Relaxed surfaces of NbVO5 (P4/n)

Miller indices refer to the conventional cell with roughly a = 6.7 Å, c = 4.1 Å. A slab's termination, or an adsorbate's site, needn't be the most stable one. Unless it was free, the lattice is the bulk crystal's, which may come from another functional.

A (121) slab (10 Nb, 50 O and 10 V atoms), relaxed in r2SCAN:
70
Lattice="7.8606 0 0 -3.5856 9.6912 0 0 0 31.6542" pbc="T T F"
O 4.496 1.431 7.299
Nb 4.01 1.646 8.913
O 2.276 2.449 8.978
O 0.387 9.658 9.84
O 5.169 2.836 9.869
O -0.133 3.614 10.135
O 2.27 4.883 10.171
V 1.625 3.449 10.286
Nb 6.15 3.812 11.178
O 4.822 5.117 11.376
V 0.958 9.259 11.468
O 2.498 9.595 11.517
O 2.111 2.693 11.805
O 0.676 7.584 11.929
O -0.513 5.043 12.332
O 3.693 0.629 12.593
O 6.002 2.578 12.562
O 4.142 7.441 12.633
V 3.942 5.885 12.753
O 2.24 5.538 12.956
Nb 0.466 6.253 13.286
Nb 2.454 1.775 13.509
O 0.559 2.322 13.936
O -1.106 7.286 14.034
V 6.749 2.12 14.105
O 4.716 5.309 14.229
O 6.418 0.517 14.454
O 3.425 2.843 14.508
O 2.024 0.241 14.712
O 1.571 7.633 14.676
O 0.383 5.101 14.984
V -1.834 8.299 15.182
O 6.123 3.142 15.281
O 4.322 8.047 15.373
Nb 2.516 8.673 15.764
Nb 4.586 4.357 15.89
O 2.78 4.983 16.281
O 4.564 0.197 16.373
V 1.076 4.731 16.473
O -1.142 7.929 16.671
O 0.803 3.098 16.942
O 5.531 5.397 16.978
O 7.263 0.496 17.147
O 4.269 2.822 17.2
O 2.386 7.721 17.425
V 3.938 1.219 17.55
O 0.347 5.744 17.62
O 2.268 1.017 17.718
Nb 0.373 1.563 18.145
Nb -1.224 6.777 18.368
O 4.862 7.492 18.698
V 3.16 7.146 18.901
O 2.96 5.589 19.021
O 4.685 0.761 19.092
O -0.867 2.71 19.061
O -0.246 7.987 19.322
O -1.435 5.446 19.725
O 0.716 0.646 19.849
O 4.604 3.435 20.138
V 6.144 3.771 20.186
O 2.28 7.913 20.278
Nb 0.952 9.218 20.476
V -2.383 9.581 21.369
O 4.832 8.147 21.483
O -0.626 9.416 21.519
O 5.519 0.502 21.785
O -1.146 3.372 21.814
O 0.551 0.89 22.677
Nb 6.678 1.692 22.741
O 6.192 1.908 24.355

A (111) slab (8 Nb, 40 O and 8 V atoms), relaxed in r2SCAN:
56
Lattice="7.8606 0 0 2.1375 7.5644 0 0 0 31.7467" pbc="T T F"
O 8.475 6.483 7.627
Nb 8.935 6.659 9.254
O 2.763 5.853 9.575
O 6.903 0.935 9.766
O 7.735 5.799 10.489
O 6.329 3.473 11.021
O 4.66 1.3 11.233
V 6.178 1.726 11.168
V 3.385 5.493 11.206
O 5.078 5.893 11.338
O 3.148 3.962 11.507
Nb 6.725 5.098 11.898
O 2.547 6.488 12.393
O 7.011 1.232 12.634
O 8.302 4.29 12.87
O 6.938 6.684 13.151
O 5.597 4.252 13.591
Nb 0.385 0.284 13.78
O 4.435 7.389 14.15
O 4.34 1.712 14.151
V 3.992 0.045 14.314
V 1.143 3.783 14.328
O 2.827 4.076 14.355
O 0.895 2.101 14.49
Nb 4.656 3.519 14.92
O 9.447 7.157 15.1
O 8.262 4.677 15.593
O 6.716 7.058 15.826
O 6.178 2.698 15.92
O 4.632 5.078 16.154
O 3.447 2.599 16.647
Nb 8.238 6.237 16.827
O 2.001 0.09 17.256
V 6.765 2.146 17.432
O 2.207 5.68 17.392
V 3.89 5.973 17.418
O 6.417 0.479 17.596
O 8.46 2.366 17.597
Nb 2.511 1.907 17.967
O 7.297 5.503 18.156
O 5.957 3.071 18.596
O 4.593 5.466 18.876
O 3.746 0.959 19.113
O 2.486 3.268 19.353
Nb 6.17 4.658 19.849
O 1.886 5.794 20.24
O 7.816 3.862 20.409
O 6.097 0.891 20.514
V 1.649 4.263 20.541
V 4.579 0.465 20.578
O 6.565 6.282 20.726
O 5.159 3.956 21.257
O 3.854 1.256 21.981
O 2.27 3.903 22.172
Nb 3.959 3.097 22.493
O 4.419 3.272 24.12

A (101) slab (6 Nb, 30 O and 6 V atoms), relaxed in r2SCAN:
42
Lattice="6.7072 0 0 0 7.8606 0 0 0 28.6685" pbc="T T F"
O 1.67 0.313 7.276
Nb 1.671 0.9 8.863
O 3.526 1.521 8.931
O 6.538 1.563 8.921
V 5.03 1.892 9.769
O 1.646 7.149 9.966
O 5.006 3.428 10.14
O 1.68 2.154 10.906
O 5.056 0.884 11.263
O 1.736 4.938 11.613
V 1.677 6.628 11.603
Nb 1.681 3.087 12.382
O 0.256 7.149 12.39
O 3.08 7.234 12.36
O 6.436 3.32 12.637
O 3.633 3.225 12.702
Nb 5.027 7.547 12.729
O 4.975 5.612 13.297
V 5.031 3.91 13.393
O 1.62 1.557 13.653
O 5.033 0.624 14.209
O 1.674 4.34 14.459
O 5.087 3.408 15.016
V 1.677 1.054 15.276
O 1.733 7.213 15.372
Nb 1.68 5.278 15.939
O 0.272 1.644 16.032
O 3.075 1.739 15.967
Nb 5.026 1.877 16.287
O 3.627 5.591 16.309
O 6.451 5.676 16.279
O 4.971 0.027 17.056
V 5.03 6.197 17.065
O 1.651 4.08 17.406
O 5.027 2.81 17.763
O 1.701 1.536 18.529
O 5.062 5.676 18.703
V 1.677 3.072 18.9
O 0.169 3.402 19.748
O 3.182 3.443 19.737
Nb 5.036 4.065 19.805
O 5.038 4.652 21.392

A (301) slab (12 Nb, 60 O and 12 V atoms), relaxed in r2SCAN:
84
Lattice="6.7072 0 0 0 14.0074 0 0 0 30.9" pbc="T T F"
O 1.654 13.081 7.278
V 1.687 13.552 8.77
O 3.341 0.332 8.979
O 0.01 0.253 9.075
O 1.6 2.846 9.305
Nb 5.011 0.565 9.843
O 1.764 12.141 9.753
O 1.689 9.335 10.446
O 5.032 2.174 10.571
V 1.691 3.187 10.843
O 3.229 4.044 11.121
Nb 1.67 10.832 11.24
O 0.153 3.95 11.32
O 1.647 6.33 11.265
O 4.901 13.39 11.281
O 6.37 11.046 11.364
O 3.647 10.944 11.646
O 1.812 1.644 11.707
Nb 5.007 4.034 11.842
V 5.035 11.8 12.061
O 1.663 12.918 12.465
O 5.012 5.665 12.568
V 1.697 6.738 12.778
O 3.222 7.632 13.045
Nb 1.683 0.48 13.25
O 0.149 7.535 13.157
O 1.495 10.135 13.182
O 6.403 0.718 13.332
O 4.843 2.985 13.388
O 3.638 0.52 13.662
Nb 5.017 7.569 13.737
O 5.207 11.919 13.724
O 1.788 5.261 13.773
V 5.037 1.384 14.075
O 1.687 2.477 14.43
O 5.053 9.234 14.375
V 1.662 10.172 14.836
O 1.467 13.739 15.17
Nb 1.68 4.048 15.264
O 3.07 11.02 15.253
O 6.401 4.261 15.361
O 4.924 6.62 15.376
O 1.783 8.548 15.524
O 0.306 10.907 15.539
O 3.638 4.148 15.647
Nb 5.027 11.12 15.636
O 5.24 1.429 15.73
V 5.045 4.996 16.064
O 1.655 5.934 16.525
O 5.02 12.691 16.47
V 1.671 13.785 16.825
O 4.919 9.907 17.127
O 3.069 0.64 17.238
O 1.501 3.249 17.176
Nb 1.69 7.599 17.163
O 1.864 12.183 17.512
O 0.305 0.443 17.568
Nb 5.025 0.681 17.65
O 5.212 5.033 17.718
O 6.559 7.633 17.743
O 3.486 7.536 17.855
V 5.01 8.43 18.122
O 1.695 9.503 18.332
O 5.044 2.25 18.435
V 1.672 3.368 18.839
Nb 1.7 11.134 19.058
O 4.895 13.524 19.193
O 3.06 4.224 19.254
O 0.337 4.122 19.536
O 1.806 1.778 19.619
O 5.06 8.838 19.635
O 6.554 11.218 19.58
Nb 5.037 4.336 19.66
O 3.479 11.124 19.779
V 5.016 11.981 20.057
O 1.676 12.994 20.329
O 5.018 5.833 20.455
Nb 1.696 0.596 21.057
O 4.944 3.027 21.148
O 5.107 12.322 21.595
O 6.697 0.907 21.825
O 3.367 0.829 21.921
V 5.02 1.616 22.13
O 5.053 2.088 23.622

A (201) slab (8 Nb, 40 O and 8 V atoms), relaxed in r2SCAN:
56
Lattice="6.7072 0 0 0 10.5922 0 0 0 26.3846" pbc="T T F"
O 1.674 1.492 7.39
O 1.655 8.625 7.442
O 6.532 3.273 8.42
O 3.542 3.216 8.48
Nb 1.671 2.663 8.626
O 4.995 5.476 8.845
V 1.669 9.031 8.948
V 5.037 3.916 9.099
O 0.006 9.736 9.302
O 3.318 9.779 9.264
O 1.714 7.552 9.863
O 1.682 4.643 9.961
Nb 5.008 9.909 10.126
O 1.614 1.529 10.192
O 5.093 3.582 10.86
O 5.012 0.806 11.06
Nb 1.675 6.015 11.056
O 6.408 6.189 11.268
O 3.635 6.111 11.4
O 4.967 8.555 11.422
V 1.685 1.486 11.919
V 5.033 6.874 11.962
O 3.061 2.361 12.41
O 1.791 10.48 12.42
O 0.271 2.21 12.53
Nb 5.031 2.649 12.507
O 1.658 7.634 12.711
O 1.582 4.859 12.76
O 5.125 6.756 13.625
O 5.049 3.982 13.673
Nb 1.676 8.967 13.877
O 6.437 9.406 13.854
O 4.917 1.136 13.965
O 3.646 9.255 13.974
V 1.674 4.741 14.423
V 5.022 10.13 14.466
O 1.74 3.06 14.963
O 3.072 5.504 14.985
O 0.299 5.427 15.117
O 1.696 0.218 15.325
Nb 5.032 5.601 15.328
O 1.614 8.033 15.525
O 5.093 10.086 16.192
Nb 1.7 1.707 16.258
O 5.025 6.973 16.424
O 4.994 4.064 16.522
O 3.389 1.837 17.121
O 6.701 1.879 17.082
V 1.67 7.699 17.286
V 5.038 2.585 17.437
O 1.712 6.139 17.54
Nb 5.037 8.953 17.759
O 3.165 8.4 17.904
O 0.176 8.342 17.964
O 5.052 2.991 18.943
O 5.034 10.123 18.994
